Relaxed structures from a DFT study of an O vacancy near the interface of amorphous Al2O3 on amorphous InGaZn4O7

They can include metastable forms and reference structures, such as a clean host or a free molecule. Learned potentials proposed many of the starting structures, and made any amorphous part.

A periodic cell (Al52Ga11In11O154Zn44, charge +2), relaxed in HSE06:
272
Lattice="11 0 0 0 11 0 0 0 25.5228" pbc="T T T"
Zn 3.928 4.519 0.002
Al 3.653 1.462 0.101
Zn 0.566 1.436 0.229
O 8.604 7.745 0.239
Al 10.651 4.665 0.324
Zn 2.273 6.973 0.265
Zn 5.077 8.665 0.428
Ga 6.648 0.491 0.557
O 5.752 4.354 0.614
Zn 10.523 7.922 0.605
O 7.017 9.73 0.643
O 3.194 8.896 0.748
In 7.467 5.56 0.91
O 5.998 7.223 1.342
O 3.044 5.661 1.36
Zn 8.662 2.168 1.551
O 3.986 1.945 1.739
O 10.501 1.542 1.862
O 6.862 1.339 2.146
O 10.902 4.523 2.09
O 0.885 7.601 2.106
In 7.753 8.379 2.152
O 7.922 3.804 2.263
In 5.769 3.227 2.424
Zn 4.509 6.495 2.381
Zn 1.442 5.692 2.544
O 8.446 6.452 2.592
Zn 2.417 8.909 2.634
Zn 10.8 10.857 2.832
O 9.585 9.303 2.952
O 1.744 10.698 2.967
Ga 3.083 0.987 3.08
Zn 0.381 2.836 3.166
O 4.887 4.928 3.44
O 3.841 7.923 3.609
Zn 10.624 7.748 3.651
O 6.995 9.55 3.659
O 4.442 0.026 3.837
O 2.213 2.473 3.829
In 8.985 4.806 3.76
Zn 6.353 0.612 3.89
O 5.561 2.526 4.444
O 2 5.488 4.438
Zn 5.298 8.965 4.471
Ga 8.677 9.985 4.595
O 10.294 3.398 4.735
In 3.453 3.883 4.717
O 10.305 0.141 4.788
Zn 5.771 5.77 4.943
O 1.003 8.399 4.926
O 10.026 6.315 5.001
Zn 2.679 7.321 5.091
O 7.71 0.396 5.37
O 7.617 5.055 5.387
Zn 0.996 10.327 5.379
O 6.393 7.421 5.62
Zn 4.324 0.555 5.713
In 0.454 4.861 5.752
O 8.999 8.617 5.778
Zn 9.454 1.533 5.942
Ga 8.159 6.89 5.954
O 2.477 0.285 6.209
In 6.481 3.252 6.237
O 4.677 4.64 6.163
O 5.053 9.774 6.224
O 1.885 3.618 6.689
In 10.787 7.942 6.666
O 3.316 7.724 6.861
Zn 6.652 10.799 6.918
Zn 1.562 1.703 7.03
O 5.436 1.464 7.068
O 8.227 2.452 7.147
Zn 5.407 8.163 7.279
O 0.624 6.167 7.44
O 0.811 9.533 7.436
Zn 2.916 9.616 7.394
O 10.752 1.488 7.591
O 8.828 6.944 7.753
Zn 4.726 5.111 8.039
Zn 2.398 6.806 8.25
O 6.289 4.027 8.258
O 6.781 9.595 8.425
Zn 9.729 2.869 8.534
Ga 2.008 3.856 8.549
Zn 4.261 1.197 8.588
O 5.648 6.751 8.565
Zn 0.096 10.852 8.645
Zn 7.021 2.327 8.801
O 2.608 2.153 8.944
Zn 7.337 5.624 8.877
O 3.884 10.315 8.947
Zn 10.284 5.726 8.962
O 3.149 5.131 9.169
In 8.364 8.522 9.179
O 8.828 4.474 9.343
O 0.429 4.013 9.428
O 9.562 10.132 9.686
O 2.391 7.752 9.869
O 5.707 1.392 9.953
O 8.596 2.038 10.066
Zn 5.719 10.233 10.069
O 10.487 7.131 10.274
O 1.204 10.974 10.264
O 7.572 7.086 10.436
Zn 5.564 7.29 10.414
In 2.877 9.622 10.693
Ga 8.608 0.37 10.803
In 2.163 1.697 10.993
Ga 8.449 3.674 11.09
Ga 1.123 7.266 11.065
Zn 3.492 5.111 11.229
O 4.787 8.851 11.258
O 7.234 10.334 11.301
Ga 5.437 2.47 11.391
O 6.634 3.889 11.367
Zn 0.44 4.394 11.383
Zn 10.83 9.986 11.402
O 3.748 3.194 11.633
Zn 9.03 6.925 11.724
O 9.632 4.917 11.838
O 3.468 0.32 11.854
O 4.966 6.136 11.945
O 1.729 5.771 12.059
O 1.224 8.811 12.054
O 9.799 0.409 12.187
O 0.758 2.656 12.182
O 9.428 8.609 12.667
Zn 6.489 5.298 12.77
O 8.468 2.623 12.858
Zn 4.728 7.826 12.961
Zn 7.793 9.567 12.966
O 5.639 1.613 13.123
Ga 10.198 1.975 13.121
Al 4.134 0.53 13.435
O 8.02 6.185 13.624
Zn 0.05 8.539 13.677
Zn 9.684 5.237 13.779
Zn 4.266 3.282 13.944
O 3.023 7.511 13.893
Al 1.996 6.068 14.017
Ga 7.103 2.442 14.058
O 6.371 8.258 14.093
Zn 1.582 2.641 14.164
O 2.683 4.421 14.248
O 0.224 6.622 14.23
O 6.151 4.059 14.338
O 4.261 9.955 14.324
O 0.207 1.214 14.412
O 3.235 1.637 14.376
O 10.493 3.669 14.402
O 7.228 10.633 14.543
O 1.258 9.588 14.843
Al 2.878 8.905 14.934
Al 7.624 7.273 14.964
Al 5.853 9.69 15.152
Al 0.376 10.953 15.524
O 7.772 1.908 15.708
O 9.132 7.737 15.824
Al 8.19 0.22 15.856
O 9.714 10.373 15.898
O 4.348 5.698 15.974
O 1.814 6.044 16.024
Al 0.116 6.696 16.05
Al 10.696 3.723 16.115
Al 2.947 4.432 16.115
Al 5.846 4.719 16.053
O 4.532 3.242 16.164
O 1.454 3.246 16.261
O 6.938 6.29 16.276
O 5.293 0.09 16.546
O 10.046 5.365 16.588
O 3.182 8.424 16.598
O 6.591 8.887 16.593
Al 9.714 8.945 16.939
O 0.87 0.479 17.049
Al 4.718 1.714 17.003
O 7.256 4.068 17.11
O 0.306 8.18 17.09
O 9.789 2.797 17.247
Al 3.435 6.54 17.314
Al 1.554 1.955 17.483
Al 7.89 2.421 17.528
Al 8.422 5.362 17.471
O 7.787 0.153 17.637
Al 6.425 7.482 17.75
Al 1.888 8.678 17.808
Al 6.235 10.249 17.787
O 3.224 1.47 17.947
O 3.057 4.753 17.901
O 6 2.162 18.201
O 4.998 6.609 18.322
O 7.76 6.627 18.621
O 2.392 7.23 18.626
O 9.322 9.364 18.631
O 1.018 2.928 18.865
O 5.895 8.95 18.885
O 2.093 10.032 18.887
O 8.702 1.934 19.145
Al 10.118 3.06 19.097
O 9.121 4.582 19.07
Al 8.877 0.163 19.268
Al 3.143 0.375 19.341
Al 2.346 4.152 19.336
Al 5.48 3.109 19.549
O 4.79 10.991 19.82
O 3.753 3.108 20.046
Al 5.094 6.122 19.993
Al 9.838 8.371 19.994
O 6.222 4.688 20.108
O 1.128 5.261 20.099
Al 8.184 5.636 20.112
O 0.567 8.367 20.177
O 10.519 0.202 20.261
Al 1.984 6.98 20.319
Al 4.874 9.034 20.343
Al 1.018 10.097 20.431
O 7.594 10.957 20.528
O 3.533 5.763 20.649
O 9.318 6.848 20.703
O 2.137 0.519 20.802
O 5.768 7.434 20.937
O 10.566 2.974 20.958
O 3.194 8.582 20.951
Al 6.007 0.512 21.112
O 5.973 2.356 21.102
Al 0.574 4.322 21.449
O 9.127 9.137 21.436
Al 10.802 1.362 21.7
Al 3.905 2.845 21.84
O 7.924 5.189 21.89
O 5.469 9.759 21.876
Al 6.533 3.955 21.951
O 2.243 3.756 22.099
O 1.825 6.755 22.132
Al 8.344 10.555 22.131
Al 8.94 7.568 22.277
O 0.767 10.163 22.405
O 4.007 1.18 22.527
O 4.831 4.258 22.522
Al 3.39 5.55 22.493
Al 2.303 0.385 22.58
O 9.303 1.033 22.591
Al 5.79 7.955 22.665
Al 2.888 8.233 22.706
O 6.777 0.486 22.906
O 10.692 4.967 22.858
O 1.104 1.686 23.018
O 4.265 7.103 23.093
O 7.694 3.256 23.184
O 7.463 7.575 23.213
Al 8.942 4.565 23.289
O 10.386 7.659 23.27
O 3.207 9.988 23.481
Al 5.039 10.666 23.473
Al 7.983 1.617 23.624
Al 0.764 6.49 23.605
Al 10.604 9.418 23.593
O 8.817 9.826 23.779
Al 1.782 3.38 23.879
O 2.397 5.218 24.044
O 1.868 8.018 24.19
O 5.789 9.068 24.162
O 3.261 2.868 24.698
Al 7.648 8.799 24.672
O 5.064 0.539 25.082
O 0.472 3.286 25.097
O 9.006 4.782 25.067
Al 2.104 9.685 25.071
O 0.27 9.668 25.224
O 8.063 1.423 25.323
O 0.33 6.21 25.348
O 2.206 0.458 25.481

A periodic cell (Al52Ga11In11O154Zn44, charge +2), relaxed in HSE06:
272
Lattice="11 0 0 0 11 0 0 0 25.5228" pbc="T T T"
O 2.207 0.495 0.053
Zn 0.531 1.413 0.223
Al 3.639 1.536 0.16
O 8.505 7.731 0.152
Al 10.831 4.608 0.447
Zn 2.257 7.066 0.369
Zn 10.498 7.913 0.448
Zn 5.036 8.653 0.458
Ga 6.631 0.546 0.572
O 7.039 9.794 0.69
In 7.575 5.729 0.776
O 3.159 8.944 0.79
O 3.159 5.681 1.306
Zn 8.616 2.346 1.434
O 6.014 7.253 1.43
O 10.42 1.598 1.843
O 4.027 2.006 1.808
O 0.932 7.585 2.088
In 7.777 8.41 2.143
O 6.882 1.362 2.2
O 7.666 3.929 2.185
O 0.008 4.507 2.197
Zn 4.526 6.51 2.436
O 8.629 6.5 2.51
Zn 1.554 5.695 2.563
In 5.725 3.098 2.678
Zn 2.395 8.931 2.669
Zn 10.749 10.91 2.811
O 9.585 9.321 2.96
O 1.706 10.72 3.033
Ga 3.077 0.984 3.118
Zn 0.371 2.804 3.208
O 4.879 4.868 3.42
Zn 10.611 7.71 3.576
O 3.828 7.911 3.635
In 8.939 4.828 3.711
O 7.013 9.482 3.708
Zn 6.389 0.414 3.838
O 4.457 10.987 3.786
O 2.195 2.46 3.853
O 1.999 5.487 4.468
Zn 5.289 8.914 4.512
O 5.361 2.461 4.632
Ga 8.722 9.982 4.63
O 10.223 3.414 4.721
O 10.316 0.163 4.785
In 3.391 3.857 4.832
O 0.989 8.397 4.872
Zn 5.747 5.762 4.953
O 9.966 6.327 5.001
Zn 2.658 7.317 5.113
O 7.707 0.394 5.35
O 7.578 5.016 5.333
Zn 1.057 10.356 5.298
O 6.405 7.403 5.625
Zn 4.41 0.642 5.681
In 0.401 4.873 5.744
O 9 8.642 5.846
Zn 9.459 1.558 5.934
Ga 8.176 6.885 5.966
O 2.543 0.332 6.144
O 4.666 4.686 6.187
O 5.058 9.803 6.218
In 6.476 3.264 6.296
In 10.823 7.986 6.638
O 1.867 3.625 6.659
O 3.332 7.74 6.853
Zn 6.679 10.8 6.932
Zn 1.58 1.679 7.033
O 8.235 2.461 7.147
O 5.503 1.454 7.15
Zn 5.438 8.192 7.305
Zn 2.977 9.658 7.333
O 0.611 6.194 7.411
O 0.861 9.583 7.369
O 10.762 1.501 7.573
O 8.791 6.9 7.764
Zn 4.729 5.132 8.071
Zn 2.403 6.819 8.233
O 6.282 4.03 8.287
O 6.786 9.566 8.411
Zn 9.735 2.869 8.536
Ga 2.007 3.857 8.531
Zn 4.269 1.191 8.617
O 5.648 6.763 8.574
Zn 0.111 10.852 8.613
Zn 7.01 2.314 8.819
O 2.603 2.148 8.904
Zn 7.345 5.628 8.892
O 3.897 10.306 8.934
Zn 10.27 5.73 8.956
O 3.132 5.14 9.156
In 8.373 8.506 9.193
O 8.827 4.461 9.348
O 0.426 4.024 9.4
O 9.577 10.127 9.644
O 2.357 7.758 9.846
O 5.715 1.369 9.983
O 8.598 2.028 10.058
Zn 5.719 10.22 10.071
O 1.211 10.976 10.233
O 10.462 7.139 10.266
O 7.571 7.073 10.442
Zn 5.572 7.279 10.428
In 2.874 9.611 10.671
Ga 8.616 0.354 10.771
In 2.171 1.691 10.98
Ga 8.447 3.658 11.097
Ga 1.104 7.264 11.054
Zn 3.488 5.1 11.236
O 4.78 8.842 11.246
O 7.263 10.287 11.262
Ga 5.435 2.459 11.41
O 6.631 3.876 11.356
Zn 0.438 4.376 11.371
Zn 10.842 9.993 11.376
O 3.736 3.177 11.569
Zn 9.018 6.925 11.744
O 3.47 0.302 11.832
O 9.634 4.899 11.83
O 4.964 6.125 11.95
O 1.722 5.768 12.033
O 1.221 8.815 12.035
O 9.793 0.393 12.162
O 0.74 2.628 12.152
O 9.425 8.614 12.675
Zn 6.487 5.271 12.768
O 8.45 2.594 12.873
Zn 4.732 7.828 12.957
Zn 7.809 9.606 12.971
O 5.633 1.588 13.132
Ga 10.183 1.949 13.116
Al 4.113 0.527 13.42
O 8.028 6.189 13.586
Zn 0.055 8.57 13.666
Zn 9.701 5.235 13.767
O 3.02 7.528 13.869
Zn 4.27 3.26 13.992
Al 2.001 6.074 13.992
O 6.385 8.31 14.042
Ga 7.106 2.385 14.099
Zn 1.552 2.636 14.137
O 2.692 4.424 14.211
O 0.221 6.641 14.18
O 3.193 1.649 14.311
O 6.154 4.026 14.319
O 4.251 9.974 14.336
O 0.167 1.184 14.419
O 10.518 3.65 14.358
O 7.254 10.663 14.562
Al 7.622 7.307 14.901
Al 2.874 8.906 14.935
O 1.25 9.586 14.857
Al 5.852 9.731 15.137
Al 0.359 10.946 15.561
O 7.775 1.879 15.769
O 9.096 7.739 15.838
O 4.337 5.703 15.943
Al 8.168 0.182 15.953
Al 5.837 4.726 16.015
O 1.807 6.045 15.965
Al 0.132 6.707 15.997
O 9.713 10.359 16.011
Al 10.723 3.704 16.073
Al 2.931 4.45 16.086
O 1.473 3.245 16.232
O 4.544 3.246 16.165
O 6.897 6.306 16.168
O 10.063 5.359 16.467
O 5.304 0.162 16.582
O 3.183 8.404 16.59
O 6.511 8.908 16.565
O 0.934 0.507 17.039
O 7.301 4.113 17.005
Al 9.687 8.898 17.024
Al 4.79 1.787 17.108
O 0.296 8.148 17.081
O 9.824 2.806 17.226
Al 8.44 5.435 17.268
Al 3.461 6.523 17.324
Al 1.603 1.983 17.486
Al 7.932 2.499 17.537
O 7.756 0.043 17.716
Al 6.39 7.485 17.669
Al 1.878 8.639 17.791
Al 6.147 10.241 17.843
O 3.019 4.774 17.86
O 3.263 1.511 17.996
O 6.099 2.284 18.254
O 5.035 6.536 18.306
O 7.847 6.716 18.412
O 2.417 7.219 18.627
O 9.336 9.289 18.74
O 1.06 2.949 18.865
O 5.859 8.857 18.857
O 2.066 9.993 18.863
O 9.134 4.595 18.955
O 8.755 1.899 19.122
Al 10.155 3.075 19.07
Al 8.887 0.111 19.29
Al 3.152 0.317 19.296
Al 2.419 4.17 19.342
Al 5.681 3.201 19.687
O 4.842 10.907 19.664
Al 8.069 5.649 19.817
O 3.897 3.29 20.048
Al 5.137 6.142 20.017
O 6.428 4.85 20.051
O 1.17 5.247 20.124
Al 9.793 8.295 20.147
O 0.536 8.276 20.18
O 10.551 0.176 20.281
Al 1.978 6.98 20.321
Al 4.822 9.014 20.307
Al 1.044 10.029 20.447
O 7.631 10.819 20.572
O 3.563 5.821 20.66
O 2.207 0.466 20.779
O 9.021 6.78 20.764
O 10.571 3.002 20.929
O 3.129 8.607 20.939
O 5.717 7.495 20.967
Al 6.028 0.432 21.064
O 5.825 2.192 21.113
Al 0.662 4.269 21.466
Al 10.749 1.387 21.661
O 9.335 9.072 21.673
Al 4.165 2.841 21.817
O 5.323 9.839 21.86
O 2.335 3.747 22.109
O 1.807 6.768 22.142
Al 8.356 10.469 22.204
O 0.856 10.037 22.375
O 9.256 1.046 22.535
Al 3.384 5.598 22.47
Al 8.785 7.284 22.462
Al 2.288 0.403 22.552
O 3.946 1.233 22.647
O 4.892 4.366 22.617
Al 5.672 8.143 22.67
Al 2.805 8.288 22.708
O 6.758 0.45 22.926
O 10.819 4.866 22.934
O 1.056 1.664 22.979
O 7.985 5.677 22.955
O 4.222 7.181 23.1
O 7.365 8.065 23.1
O 7.803 3.332 23.255
Al 6.508 4.605 23.371
O 10.327 7.52 23.375
Al 10.549 9.337 23.454
O 3.155 10.031 23.524
Al 4.963 10.785 23.5
Al 7.945 1.633 23.562
Al 9.16 4.511 23.557
Al 0.82 6.455 23.654
Al 1.871 3.392 23.871
O 8.867 9.962 23.91
O 2.419 5.248 24.033
O 1.863 7.999 24.229
O 5.653 9.199 24.239
Al 7.598 8.966 24.663
O 3.344 2.963 24.771
O 6.028 4.932 25.048
O 5.052 0.64 25.134
O 0.617 3.264 25.149
O 0.247 9.653 25.146
Al 2.076 9.717 25.068
O 7.972 1.521 25.294
O 9.178 4.567 25.329
Zn 4.018 4.744 25.298
O 0.376 6.176 25.41

A periodic cell (Al52Ga11In11O154Zn44), relaxed in HSE06:
272
Lattice="11 0 0 0 11 0 0 0 25.5228" pbc="T T T"
Al 3.658 1.409 0.001
Zn 3.647 4.381 0.149
Zn 0.588 1.398 0.255
Al 10.553 4.627 0.313
O 8.677 7.846 0.261
Zn 2.193 7.026 0.41
Zn 5.116 8.679 0.378
Ga 6.622 0.461 0.512
O 5.489 4.088 0.623
Zn 10.545 7.936 0.586
O 6.935 9.679 0.551
O 3.235 8.922 0.753
O 2.947 5.641 1.433
O 5.941 7.192 1.365
Zn 8.631 2.194 1.531
O 3.909 1.851 1.661
O 10.492 1.557 1.847
O 6.805 1.289 2.109
O 10.834 4.51 2.1
O 0.914 7.629 2.077
In 7.725 8.234 2.108
O 7.902 3.712 2.413
Zn 4.469 6.479 2.391
In 5.826 3.237 2.47
Zn 1.332 5.693 2.599
Zn 2.419 8.93 2.643
Zn 10.771 10.9 2.848
O 9.512 9.448 2.899
O 1.707 10.7 2.932
Ga 3.053 0.972 3.033
O 8.854 6.784 3.075
Zn 0.349 2.828 3.168
O 4.857 4.927 3.457
Zn 10.479 7.784 3.566
O 3.786 7.896 3.637
O 6.936 9.46 3.606
In 8.983 4.828 3.723
Zn 6.307 0.494 3.796
O 2.189 2.454 3.818
O 4.388 10.983 3.821
O 5.43 2.492 4.46
O 1.933 5.442 4.478
Zn 5.266 8.92 4.465
Ga 8.634 9.949 4.546
O 10.271 3.355 4.748
In 3.445 3.856 4.689
O 10.295 0.14 4.826
O 0.907 8.349 4.859
Zn 5.729 5.768 4.956
Zn 2.598 7.282 5.083
O 7.651 0.366 5.297
O 7.55 5.003 5.344
O 9.987 6.189 5.349
Zn 0.945 10.276 5.4
Zn 4.312 0.574 5.674
O 6.384 7.395 5.653
In 0.427 4.776 5.833
O 8.972 8.61 5.775
Zn 9.443 1.557 5.883
Ga 8.173 6.845 5.912
O 2.462 0.252 6.211
In 6.46 3.243 6.198
O 4.633 4.625 6.176
O 5.016 9.76 6.221
In 10.768 7.854 6.629
O 1.873 3.569 6.739
O 3.283 7.702 6.847
Zn 6.636 10.786 6.872
Zn 1.542 1.663 7.037
O 5.425 1.452 7.073
O 8.202 2.409 7.125
Zn 5.388 8.138 7.261
O 0.785 9.468 7.418
Zn 2.938 9.603 7.355
O 0.663 6.138 7.541
O 10.738 1.465 7.615
O 8.753 6.928 7.787
Zn 4.724 5.097 8.04
O 6.303 4.03 8.239
Zn 2.404 6.806 8.277
O 6.765 9.638 8.431
Zn 9.697 2.838 8.522
Zn 4.245 1.169 8.578
Ga 2.004 3.842 8.583
O 5.619 6.754 8.582
Zn 0.078 10.8 8.62
Zn 6.988 2.303 8.764
Zn 7.351 5.637 8.827
O 3.872 10.292 8.947
O 2.615 2.139 8.978
Zn 10.296 5.717 8.983
In 8.331 8.522 9.136
O 3.161 5.107 9.199
O 8.836 4.462 9.335
O 0.433 3.977 9.479
O 9.54 10.114 9.698
O 2.427 7.721 9.92
O 5.687 1.391 9.954
O 8.561 2.029 10.062
Zn 5.72 10.239 10.078
O 1.196 10.95 10.248
O 10.495 7.114 10.313
O 7.559 7.105 10.444
Zn 5.554 7.292 10.425
In 2.876 9.617 10.694
Ga 8.599 0.366 10.813
In 2.142 1.683 10.996
Ga 8.441 3.673 11.073
Ga 1.129 7.261 11.092
Zn 3.495 5.111 11.233
O 4.791 8.862 11.278
O 7.21 10.371 11.349
Ga 5.44 2.466 11.394
O 6.63 3.89 11.366
Zn 0.421 4.397 11.409
Zn 10.816 9.974 11.385
O 3.758 3.196 11.668
Zn 9.017 6.957 11.72
O 9.605 4.92 11.848
O 3.452 0.317 11.863
O 4.958 6.147 11.967
O 1.724 5.765 12.084
O 1.207 8.816 12.069
O 9.822 0.425 12.168
O 0.765 2.656 12.201
O 9.396 8.633 12.691
Zn 6.495 5.306 12.76
O 8.464 2.614 12.865
Zn 4.729 7.844 12.987
Zn 7.747 9.578 13.01
O 5.644 1.608 13.131
Ga 10.195 1.979 13.128
Al 4.131 0.531 13.441
O 8 6.215 13.64
Zn 0.025 8.57 13.69
Zn 9.666 5.272 13.785
Zn 4.268 3.293 13.911
O 3.004 7.53 13.89
Al 1.997 6.076 14.009
Ga 7.107 2.434 14.074
Zn 1.589 2.652 14.167
O 2.699 4.44 14.243
O 0.226 6.652 14.242
O 6.324 8.277 14.157
O 6.171 4.069 14.321
O 4.23 9.968 14.34
O 0.201 1.238 14.429
O 3.234 1.648 14.37
O 10.499 3.707 14.387
O 7.19 10.608 14.598
Al 2.854 8.919 14.938
O 1.233 9.615 14.866
Al 7.588 7.298 14.98
Al 5.79 9.72 15.257
Al 0.348 10.986 15.554
O 7.769 1.884 15.725
O 9.069 7.792 15.841
Al 8.111 0.183 15.941
O 9.688 10.409 15.932
Al 5.868 4.744 16.032
O 4.371 5.724 15.989
O 1.835 6.035 16.016
O 4.537 3.273 16.106
Al 10.714 3.76 16.096
Al 2.97 4.439 16.108
Al 0.172 6.698 16.058
O 1.462 3.268 16.245
O 6.926 6.338 16.311
O 5.28 0.12 16.542
O 10.061 5.408 16.571
O 3.184 8.417 16.59
O 6.427 8.922 16.72
Al 9.724 8.96 16.936
Al 4.733 1.753 16.957
O 7.328 4.119 17.004
O 0.84 0.513 17.079
O 0.317 8.184 17.078
O 9.815 2.828 17.216
Al 3.469 6.528 17.342
Al 8.428 5.425 17.445
Al 1.554 1.988 17.487
Al 7.909 2.491 17.496
O 7.724 0.086 17.698
Al 6.409 7.515 17.825
Al 1.91 8.666 17.815
O 3.225 1.51 17.873
O 3.083 4.74 17.898
Al 6.068 10.324 17.989
O 6.049 2.293 18.081
O 5.001 6.603 18.4
O 7.767 6.641 18.649
O 2.393 7.206 18.612
O 9.392 9.377 18.629
O 2.195 10.036 18.844
O 1.034 2.962 18.866
O 9.133 4.596 19.017
O 8.727 1.933 19.087
Al 10.139 3.079 19.06
O 5.919 8.892 19.058
Al 8.913 0.161 19.216
Al 3.272 0.383 19.256
O 5.045 0.238 19.388
Al 2.389 4.191 19.375
Al 5.465 3.021 19.525
O 3.746 3.02 20.025
Al 5.098 5.994 20.035
Al 9.927 8.392 19.977
O 6.198 4.591 20.071
O 1.096 5.295 20.052
Al 8.256 5.646 20.103
O 0.654 8.408 20.135
O 10.608 0.254 20.214
Al 2.01 6.97 20.319
Al 1.099 10.146 20.393
Al 4.981 8.729 20.537
O 7.697 10.907 20.501
O 3.495 5.637 20.593
O 9.416 6.849 20.669
O 2.327 0.445 20.77
Al 6.087 0.472 20.94
O 10.527 3.017 20.916
O 6.016 2.275 21.048
O 3.271 8.386 20.962
O 5.815 7.221 21.139
Al 0.536 4.369 21.405
O 9.273 9.154 21.433
O 5.293 10.031 21.639
Al 10.776 1.41 21.654
Al 3.846 2.786 21.826
O 7.932 5.124 21.809
Al 6.526 3.882 21.891
O 2.211 3.76 22.033
O 1.822 6.692 22.125
Al 8.394 10.531 22.128
Al 9.118 7.572 22.252
O 0.834 10.162 22.368
O 4.806 4.177 22.452
Al 3.302 5.413 22.483
Al 2.32 0.356 22.58
O 9.315 1.041 22.556
O 3.946 1.207 22.607
Al 2.938 8.121 22.739
O 10.661 4.967 22.819
O 6.838 0.39 22.881
O 1.088 1.695 22.909
Al 5.916 7.335 23
O 7.665 3.199 23.123
O 4.204 6.885 23.134
O 7.677 7.584 23.169
Al 8.921 4.518 23.255
O 10.518 7.668 23.263
O 3.243 9.89 23.427
Al 5.072 10.589 23.356
Al 7.98 1.576 23.607
Al 10.677 9.428 23.565
Al 0.812 6.418 23.656
Al 1.684 3.32 23.836
O 8.904 9.846 23.769
O 2.263 5.129 24.021
O 5.809 8.912 23.978
O 1.939 7.929 24.231
Al 7.731 8.801 24.63
O 3.163 2.82 24.652
O 5.062 0.453 24.995
O 8.983 4.65 24.998
Al 2.158 9.641 25.03
O 0.423 3.233 25.1
O 0.337 9.641 25.189
O 2.197 0.428 25.319
O 8.048 1.4 25.309
In 6.649 5.586 25.285
O 0.285 6.17 25.373
